Relaxed surfaces of Cs2TlAs4P3 (Cc)

Miller indices refer to the conventional cell with roughly a = 13.9 Å, b = 11.9 Å, c = 8.5 Å, beta = 112.3°. A slab's termination, or an adsorbate's site, needn't be the most stable one. Unless it was free, the lattice is the bulk crystal's, which may come from another functional.

A (11-1) slab (16 As, 8 Cs, 12 P and 4 Tl atoms), relaxed in r2SCAN+rVV10 with the first 16 atoms held:
40
Lattice="9.2241 0 0 -0.9252 10.4385 0 0 0 27.7617" pbc="T T F"
P 1.092 8.907 11.38
As 2.609 2.111 11.793
P 0.43 5.445 12.032
As 8.247 8.93 12.264
As 4.644 0.801 12.365
As 4.596 3.314 12.712
As 7.782 6.516 12.713
Cs 3.899 7.09 12.701
Cs 8.133 2.08 12.776
Cs 1.367 10.288 14.986
Tl 0.831 4.045 15.641
Cs 6.371 4.666 15.753
P 6.714 0.96 15.858
As 2.469 6.962 16.118
P 0.162 6.843 16.352
Tl 5.886 8.544 16.455
Cs 4.092 5.98 8.365
Cs 8.945 0.189 8.905
Tl 2.451 10.016 8.94
P 8.363 6.976 9.03
As 5.067 2.511 9.284
P 2.758 2.411 9.549
Tl 8.456 4.105 9.705
As 1.081 6.86 10.31
P 5.7 0.568 10.389
As 6.885 7.54 10.634
P 5.608 4.103 10.86
As 8.673 0.835 17.08
P 3.113 5.019 17.204
As 5.24 1.604 17.444
P 3.018 8.572 17.662
P 8.742 2.874 18.117
As 0.017 6.545 18.594
P 7.058 9.887 18.805
As 6.685 2.968 19.026
As 2.037 5.237 19.182
As 6.146 0.572 19.508
As 2.007 7.758 19.505
Cs 2.202 1.028 19.612
Cs 5.541 6.623 19.717

A (010) slab (16 As, 8 Cs, 12 P and 4 Tl atoms), relaxed in r2SCAN+rVV10:
40
Lattice="8.5136 0 0 -2.9053 13.0151 0 0 0 28.9215" pbc="T T F"
Cs -2.629 12.94 8.35
P -2.074 9.594 9.378
Cs 2.272 6.227 9.549
As 0.284 3.192 9.935
P 6.755 2.278 10.221
As 5.56 7.777 10.494
As -0.451 10.23 10.809
P -1.075 6.536 10.93
Tl 4.192 10.894 10.901
As 1.846 1.582 11.138
As 0.23 8.076 11.927
P 0.435 0.038 11.998
Tl 5.644 4.333 12.015
As 1.074 3.682 12.237
As 7.041 1.278 12.298
P 5.149 8.729 12.58
As -1.373 9.675 13.052
Cs 1.041 12.57 13.433
P -0.662 3.052 13.541
Cs 2.862 6.423 14.139
Cs -1.395 6.423 14.783
P 3.594 3.052 15.38
Cs 5.298 12.57 15.489
As 2.884 9.675 15.869
P 0.892 8.729 16.341
As 2.784 1.278 16.623
As 5.331 3.682 16.685
P 4.692 0.038 16.924
Tl 1.387 4.333 16.906
As 4.487 8.076 16.995
As 6.102 1.582 17.784
P 3.182 6.536 17.992
Tl -0.065 10.894 18.02
As 3.806 10.23 18.113
As 1.303 7.777 18.427
P 2.498 2.278 18.7
As 4.541 3.192 18.986
Cs 6.529 6.227 19.373
P 2.183 9.594 19.544
Cs 1.628 12.94 20.572

A (11-1) slab (32 As, 16 Cs, 24 P and 8 Tl atoms), relaxed in r2SCAN+rVV10 with the first 26 atoms held:
80
Lattice="10.4794 0 0 1.6287 18.3761 0 0 0 29.9715" pbc="T T F"
As 6.618 0.861 12.713
As 3.71 4.317 12.712
Cs 7.533 4.678 12.701
As 7.432 10.049 12.713
As 4.524 13.506 12.712
Cs 8.347 13.866 12.701
Cs 2.168 0.903 12.776
Cs 2.983 10.092 12.776
Cs 10.942 6.918 14.986
Cs 11.756 16.106 14.986
Tl 4.77 8.003 15.641
Tl 5.584 17.191 15.641
Cs 4.9 2.43 15.753
Cs 5.714 11.618 15.753
P 1.178 2.416 15.858
P 1.992 11.604 15.858
As 7.531 6.114 16.118
As 8.345 15.302 16.118
P 7.617 8.423 16.352
P 8.431 17.611 16.352
Tl 8.805 2.57 16.455
Tl 9.619 11.758 16.455
As 0.904 0.489 17.119
As 1.718 9.677 17.119
P 5.526 5.644 17.184
P 6.34 14.832 17.184
Cs 6.292 4.629 8.332
Cs 0.163 0.262 8.832
Cs 0.983 9.483 8.83
Tl 11.376 15.059 8.939
Tl 10.476 5.842 8.991
P 6.977 0.185 9.062
P 7.793 9.381 9.065
As 2.774 3.889 9.336
As 3.819 13.311 9.269
P 2.884 6.201 9.574
Tl 4.115 0.285 9.708
Tl 4.973 9.781 9.722
P 3.759 15.592 9.699
P 1.829 12.664 10.309
As 8.346 16.63 10.338
As 7.479 7.488 10.352
P 0.807 3.434 10.485
As 7.663 1.66 10.613
As 8.516 10.834 10.632
P 5.345 12.595 10.833
P 4.355 3.212 10.868
P 9.52 7.274 11.408
P 10.387 16.523 11.406
As 2.654 6.398 11.814
As 3.419 15.6 11.922
P 6.169 8.29 12.088
P 7.027 17.45 12.085
As 8.991 0.219 12.238
As 9.803 9.352 12.238
As 1.189 4.484 12.437
As 2.004 13.597 12.35
As 1.847 3.88 17.439
As 2.744 13.02 17.436
P 9.074 5.44 17.685
P 9.869 14.601 17.695
P 2.946 0.341 18.163
P 3.738 9.468 18.176
As 7.304 8.586 18.586
As 8.151 17.765 18.597
P 10.857 10.488 18.835
P 10.063 1.265 18.866
As 3.165 2.42 19.009
As 3.976 11.514 19.067
As 5.815 6.699 19.166
As 6.655 15.841 19.163
Cs 2.381 15.998 19.33
As 0.774 3.068 19.524
As 8.344 6.518 19.527
As 1.625 12.244 19.521
As 9.16 15.673 19.533
Cs 6.959 3.198 19.558
Cs 1.617 6.971 19.568
Cs 7.718 12.198 19.645
Cs 5.725 18.371 21.399

A (10-1) slab (24 As, 12 Cs, 18 P and 6 Tl atoms), relaxed in r2SCAN+rVV10 with the first 20 atoms held:
60
Lattice="11.8105 0 0 0 13.3354 0 0 0 28.6454" pbc="T T F"
Tl 2.245 3.683 12.345
Tl 3.66 10.351 12.345
P 4.105 5.857 12.922
P 1.801 12.524 12.922
As 3.822 0.318 13.041
As 2.083 6.986 13.041
Cs 6.872 2.236 13.803
Cs 10.844 8.904 13.803
P 0.801 5.457 14.229
P 5.105 12.125 14.229
Cs 11.445 1.877 14.318
Cs 6.271 8.544 14.318
P 3.39 1.911 14.638
P 2.515 8.579 14.638
As 4.452 5.371 15.095
As 1.454 12.039 15.095
As 2.153 5.131 16.013
As 3.752 11.798 16.013
As 2.564 0.642 16.301
As 3.341 7.309 16.301
Tl 9.537 2.731 8.139
Tl 8.179 9.399 8.139
As 9.62 6.059 8.738
As 8.096 12.727 8.738
P 7.614 4.859 8.786
P 10.102 11.527 8.786
Cs 5.183 1.577 9.759
Cs 0.722 8.245 9.759
P 11.027 4.642 9.925
P 6.688 11.309 9.925
Cs 0.306 0.905 10.12
Cs 5.6 7.572 10.12
P 8.501 0.975 10.365
P 9.215 7.643 10.365
As 7.463 4.41 10.984
As 10.253 11.078 10.984
As 9.808 4.271 11.791
As 7.907 10.938 11.791
As 8.528 6.403 12.114
As 9.188 13.071 12.114
Tl 9.341 4.663 16.264
Tl 8.374 11.331 16.264
As 8.291 1.223 16.93
As 9.425 7.89 16.93
P 10.286 0.059 17.154
P 7.43 6.727 17.154
Cs 5.099 3.114 18.027
P 10.878 6.429 17.996
Cs 0.806 9.782 18.027
P 6.838 13.097 17.996
P 8.491 2.862 18.502
P 9.225 9.53 18.502
Cs 0.227 2.995 18.674
Cs 5.678 9.662 18.674
As 7.398 6.348 19.382
As 10.318 13.016 19.382
As 9.792 6.148 19.97
As 7.924 12.816 19.97
As 9.049 1.677 20.341
As 8.666 8.345 20.341

A (001) slab (16 As, 8 Cs, 12 P and 4 Tl atoms), relaxed in r2SCAN+rVV10 with the first 22 atoms held:
40
Lattice="9.2241 0 0 -1.663 9.0729 0 0 0 33.4389" pbc="T T F"
Cs 0.723 6.609 12.639
P 4.912 0.319 12.919
As 4.259 7.475 13.521
P 2.142 3.558 13.842
As 0.198 2.546 14.6
P 0.864 0.323 14.666
As 3.644 2.758 15.317
As 2.736 0.523 15.92
Tl 8.024 5.765 16.009
Cs 6.619 0.912 16.342
Cs 2.485 6.092 16.548
P 0.203 3.105 16.828
As 2.271 2.457 17.43
P 5.741 5.246 17.751
As 6.386 7.34 18.509
P -0.531 7.087 18.576
As 6.8 3.913 19.227
As -0.39 5.209 19.829
Tl 2.969 8.136 19.918
Cs -0.073 1.319 20.251
Cs 3.311 4.452 20.458
P 5.838 7.235 20.737
Tl 5.994 7.318 8.856
P 3.243 7.489 9.921
As 5.523 0.499 10.711
P 7.829 0.311 10.948
As 4.257 6.135 11.396
Tl 2.048 1.177 12.001
As 6.339 7.503 12.175
Cs 6.404 3.497 12.572
As 6.821 5.302 21.337
P 4.909 1.427 21.722
As 2.889 0.531 22.422
P 1.846 7.346 22.491
As 6.289 0.639 23.323
As 3.645 7.488 23.845
Cs 7.753 7.705 23.985
Cs 4.874 3.894 24.384
P 2.773 1.065 24.645
As 4.765 0.322 25.361

A (22-1) slab (24 As, 12 Cs, 18 P and 6 Tl atoms), relaxed in r2SCAN+rVV10 with the first 25 atoms held:
60
Lattice="9.2241 0 0 -3.5133 16.3454 0 0 0 30.9603" pbc="T T F"
P 5.788 13.182 12.862
As 2.609 3.045 13.026
As 4.596 4.522 13.361
Cs 8.133 3.426 13.933
As 4.644 2.091 14.091
As -1.492 13.613 14.051
As 4.286 14.36 14.057
P -1.497 15.907 14.165
Tl 5.886 10.834 14.592
As 2.469 9.255 14.942
As 5.659 16.294 14.96
P 0.162 9.244 15.204
Cs 6.371 7.015 15.565
Tl 0.831 6.404 15.722
P 3.018 11.356 15.691
Cs 1.311 14.803 16.121
P -2.158 13.029 16.197
As 5.194 14.286 16.371
P 3.114 7.92 16.725
Cs 2.292 2.316 16.87
P 6.714 3.688 17.201
As 0.021 9.897 17.366
As 2.008 11.374 17.701
Cs 5.544 10.278 18.273
As -0.567 4.119 18.391
Cs 4.169 5.237 8.317
P -0.7 6.362 8.634
As 6.997 7.557 9.778
As 1.201 6.877 9.857
P 1.146 9.158 9.953
Tl -0.628 4.081 10.374
As 5.102 2.383 10.598
As -0.934 9.5 10.694
P 2.789 2.394 10.862
Cs 8.954 0.115 11.102
P 5.647 4.477 11.379
Tl -0.103 15.904 11.466
Cs 3.978 7.9 11.878
P 0.475 6.255 12.007
As -1.411 7.494 12.143
P 5.724 1.06 12.409
Cs 1.357 11.821 12.426
As 5.191 4.848 18.406
As 2.033 8.921 18.443
P -0.589 6.407 18.529
Tl 6.779 1.384 18.888
As -0.114 16.323 19.223
As 6.577 6.764 19.339
P -2.431 16.064 19.269
Tl -1.618 13.286 19.568
Cs 3.788 13.945 19.765
P 3.63 1.973 20.326
P 7.976 3.509 20.528
Cs 2.159 5.383 20.568
As 6.089 4.748 20.724
P 0.531 14.794 20.826
As -2.826 16.321 21.475
As 2.48 1.535 22.206
Cs 6.232 1.107 22.622
As -0.755 15.389 22.591

A (111) slab (16 As, 8 Cs, 12 P and 4 Tl atoms), relaxed in r2SCAN+rVV10 with the first 11 atoms held:
40
Lattice="9.2241 0 0 -4.2511 13.6835 0 0 0 28.3111" pbc="T T F"
As 1.671 7.347 12.931
P 6.838 1.871 13.148
As 8.907 0.996 13.272
Tl -2.208 10.472 13.374
P 0.661 9.265 13.532
Tl 5.436 4.522 13.995
Cs -0.104 4.483 14.625
Cs 2.312 12.134 14.937
P 5.837 8.269 14.968
P 3.153 3.101 15.129
As 4.211 1.164 15.578
Tl 0.123 2.092 8.46
Tl 2.853 10.868 8.964
Cs -2.678 10.759 9.563
P 7.34 0.484 9.901
P 0.578 9.359 9.968
As 1.682 7.42 10.373
P -0.636 3.75 10.736
As 6.674 2.462 10.946
As 0.014 0.019 11.029
As 0.947 2.399 11.592
Cs -1.884 7.046 11.741
As 3.685 8.162 11.674
P 3.507 10.413 11.778
As 1.188 10.652 11.793
Cs 3.845 0.359 12.032
P -2.126 11.425 16.026
As -1.504 7.753 16.13
As 5.162 10.161 16.194
Cs 2.453 7.839 16.558
As 6.285 1.889 16.741
P 6.114 4.135 16.766
As -0.603 9.975 16.845
As 3.788 4.369 16.97
Cs 0.828 0.788 17.248
As 4.369 1.126 18.14
P 5.213 9.451 18.365
As -1.934 8.631 18.462
P 3.327 3.015 18.75
Cs 5.579 5.779 19.81

A (31-1) slab (24 As, 12 Cs, 18 P and 6 Tl atoms), relaxed in r2SCAN+rVV10 with the first 24 atoms held:
60
Lattice="10.4794 0 0 -2.0169 14.4188 0 0 0 30.6938" pbc="T T F"
P -1.358 9.942 12.939
As -0.436 3.743 13.332
Cs 4.488 6.014 13.318
As 8.937 5.969 13.257
As -1.649 11.994 13.843
As 3.223 10.246 14.377
P 5.255 11.301 14.564
P 3.207 2.911 14.927
P 6.756 3.444 14.885
As 5.212 1.749 15.015
Cs 8.623 0.413 15.395
P 1.864 11.594 15.691
Cs 7.219 8.311 15.751
P 3.497 8.414 15.772
Tl 0.645 8.926 16.117
As 6.029 4.814 16.514
Tl 2.45 0.669 16.636
As 3.521 4.428 16.563
As 5.459 11.448 16.8
Cs -0.627 4.683 16.851
P 5.298 1.199 17.269
As 3.096 11.644 17.587
Cs -1.353 11.69 17.648
As 4.202 9.418 17.662
Cs 8.333 7.688 8.711
Cs 10.093 0.192 9.12
As 8.952 4.405 10.029
P 0.502 5.495 10.093
P 0.048 12.267 10.487
P 6.956 11.657 10.616
As 9.001 10.553 10.669
P 7.632 5.755 11.415
Cs 1.725 9.067 11.358
Cs 2.468 2.597 11.522
P 9.26 2.659 11.519
Tl 6.423 3.152 12.007
As -0.654 13.562 12.19
As 0.764 5.73 12.32
As 7.296 13.144 12.278
Tl 6.229 9.469 12.456
Cs 3.114 13.376 12.676
As 5.009 3.259 18.166
As 9.915 1.66 18.484
P 1.508 2.564 18.88
P 8.098 8.135 19.026
P 1.082 9.04 19.07
As -0.276 7.202 19.199
P 8.545 3.055 19.749
P 7.9 14.195 19.79
Cs 3.182 6.159 20.143
Tl 7.144 0.602 20.221
Cs 1.301 13.928 20.338
As 8.158 9.705 20.655
As 0.131 10.346 20.657
Tl 7.558 5.941 21.006
As 1.499 2.589 21.14
P -0.174 6.717 21.444
As 0.032 0.626 21.811
As 9.612 2.967 21.752
As -0.731 8.73 22.328

A (100) slab (16 As, 8 Cs, 12 P and 4 Tl atoms), relaxed in r2SCAN+rVV10 with the first 16 atoms held:
40
Lattice="8.5136 0 0 0 11.8105 0 0 0 27.665" pbc="T T F"
P 3.599 5.105 11.647
P 7.856 6.706 11.647
As 4.426 1.454 11.919
As 0.169 10.357 11.919
As 5.269 3.752 12.354
As 1.012 8.058 12.354
Tl 1.373 3.66 12.967
Tl 5.63 8.15 12.967
Cs 6.738 0.967 14.698
Cs 2.482 10.844 14.698
P 3.226 2.515 15.196
Cs 7.163 5.54 15.161
Cs 2.906 6.271 15.161
P 7.483 9.295 15.196
As 1.32 2.083 16.403
As 5.577 9.728 16.403
P 4.729 3.325 8.622
Cs 8.123 4.917 8.644
Cs 3.866 6.893 8.644
P 0.472 8.486 8.622
Cs 0.086 0.324 8.82
Cs 4.342 11.486 8.82
As 2.826 3.785 9.849
As 7.083 8.025 9.849
As 6.042 2.552 10.286
As 1.785 9.259 10.286
P 2.434 1.79 10.931
P 6.691 10.021 10.931
As 4.558 3.389 16.806
As 0.301 8.422 16.806
P 0.93 4.043 17.497
P 5.187 7.768 17.497
P 2.236 0.716 18.04
P 6.492 11.094 18.04
As 2.935 4.389 18.489
As 7.192 7.421 18.489
As 3.854 2.093 18.824
As 8.111 9.717 18.824
Tl 8.305 1.787 19.372
Tl 4.048 10.023 19.372
